Relaxed structures from a DFT study of the aqueous cleavage of the Si-N bond of Si(NHSiH3)3-NH2 (a cluster model of silicon nitride) by OH⁻; 3 further explicit waters

They can include metastable forms and fragments. Learned potentials proposed many of the starting structures.

The reactants' complex (21 H, 4 N, 4 O and 4 Si atoms, charge -1, singlet), relaxed in B3LYP-D4 in a continuum of water:
33
pbc="F F F"
Si 1.463 -1.75 -3.035
N 0.139 -1.023 -2.198
Si -0.01 -0.864 -0.491
N 1.201 -1.877 0.21
Si 2.561 -1.31 1.11
N 0.344 0.731 0.024
Si 1.002 1.998 -0.93
N -1.639 -1.251 -0.051
O -3.184 0.986 -0.955
O -0.937 1.591 2.44
O -1.291 -0.886 3.102
O -2.259 2.994 0.75
H 1.262 -1.515 -4.488
H 1.553 -3.218 -2.811
H 2.771 -1.17 -2.638
H -0.6 -0.628 -2.78
H 1.085 -2.889 0.155
H 2.187 -0.635 2.382
H 3.396 -0.357 0.336
H 3.395 -2.493 1.451
H -0.064 1.037 0.933
H 2.229 1.559 -1.645
H 1.358 3.128 -0.032
H 0.073 2.528 -1.968
H -2.01 -2.125 -0.426
H -1.822 -1.224 0.957
H -2.672 0.192 -0.659
H -1.734 2.471 1.467
H -0.387 2.099 3.053
H -1.119 0.095 2.872
H -0.431 -1.319 3.007
H -2.871 1.71 -0.363
H -2.991 3.416 1.222

The products' complex (21 H, 4 N, 4 O and 4 Si atoms, charge -1, singlet), relaxed in B3LYP-D4 in a continuum of water:
33
pbc="F F F"
Si 0.894 1.575 3.02
N 0.335 1.846 1.415
Si 0.056 0.625 0.212
N 1.388 0.756 -0.898
Si 2.772 1.762 -0.709
N 0.288 -0.889 1.032
Si 1.638 -1.941 0.853
N -1.522 -3.349 -1.128
O -1.372 0.744 -0.498
O -1.497 -0.065 -3.018
O -2.544 3.094 -0.628
O -3.097 -1.285 -0.024
H 2.185 0.841 3.059
H 1.093 2.901 3.665
H -0.061 0.806 3.865
H 0.065 2.804 1.19
H 1.307 0.268 -1.789
H 2.465 3.219 -0.747
H 3.488 1.511 0.568
H 3.705 1.473 -1.831
H -0.499 -1.26 1.564
H 1.458 -3.079 1.793
H 1.778 -2.511 -0.515
H 2.926 -1.272 1.171
H -1.078 -3.941 -0.422
H -1.991 -3.979 -1.783
H -0.765 -2.897 -1.647
H -1.447 0.236 -2.061
H -2.053 -0.857 -2.994
H -2.09 2.196 -0.59
H -2.757 3.224 -1.564
H -2.488 -0.51 -0.159
H -2.58 -2.046 -0.4

An intermediate (21 H, 4 N, 4 O and 4 Si atoms, charge -1, singlet), relaxed in B3LYP-D4 in a continuum of water:
33
pbc="F F F"
Si 2.389 -1.366 -1.957
N 1.794 -1.192 -0.357
Si 0.459 -0.153 0.136
N -1.065 -0.833 0.697
Si -2.562 -0.844 -0.135
N -0.175 -0.054 -1.61
Si -0.512 1.233 -2.678
N 0.71 1.612 0.188
O 0.943 -2.743 2.925
O -1.621 2.757 1.087
O -0.661 1.331 3.406
O 1.011 -0.258 1.914
H 1.516 -2.149 -2.876
H 2.709 -0.089 -2.653
H 3.673 -2.125 -1.86
H 2.38 -1.587 0.376
H -1.119 -1.097 1.678
H -2.618 -1.73 -1.33
H -3.581 -1.369 0.822
H -3.053 0.494 -0.571
H -0.417 -0.96 -2.01
H -1.643 2.115 -2.265
H -0.854 0.69 -4.022
H 0.651 2.154 -2.849
H 1.299 1.949 0.948
H 1.045 2.052 -0.669
H 0.716 -3.314 2.177
H -0.797 2.349 0.673
H -2.361 2.323 0.638
H -0.041 0.743 2.903
H -1.105 1.847 2.703
H 1.924 0.039 2.032
H 0.965 -1.823 2.538

An intermediate (21 H, 4 N, 4 O and 4 Si atoms, charge -1, singlet), relaxed in B3LYP-D4 in a continuum of water:
33
pbc="F F F"
Si 2.405 -1.236 1.676
N 1.202 -0.023 1.421
Si -0.212 -0.224 0.392
N -1.779 -0.585 1.079
Si -2.663 -2.036 0.798
N 0.15 -1.927 -0.078
Si 0.568 -2.465 -1.646
N -0.649 1.813 0.937
O -0.114 0.307 -1.181
O 0.517 2.774 -1.781
O -2.016 3.325 -1.472
O 2.628 2.132 -0.294
H 1.907 -2.505 2.273
H 3.157 -1.584 0.445
H 3.381 -0.661 2.645
H 1.215 0.732 2.105
H -2.302 0.142 1.563
H -2.076 -3.246 1.435
H -2.877 -2.361 -0.638
H -4.009 -1.839 1.408
H 0.119 -2.653 0.634
H 0.848 -3.93 -1.569
H 1.79 -1.827 -2.208
H -0.504 -2.294 -2.667
H -1.411 2.197 0.368
H -0.915 1.92 1.919
H 0.112 1.266 -1.409
H 0.151 2.429 0.78
H 0.771 2.823 -2.714
H -1.031 3.127 -1.64
H -2.491 2.613 -1.923
H 1.858 2.408 -0.881
H 2.271 1.385 0.224
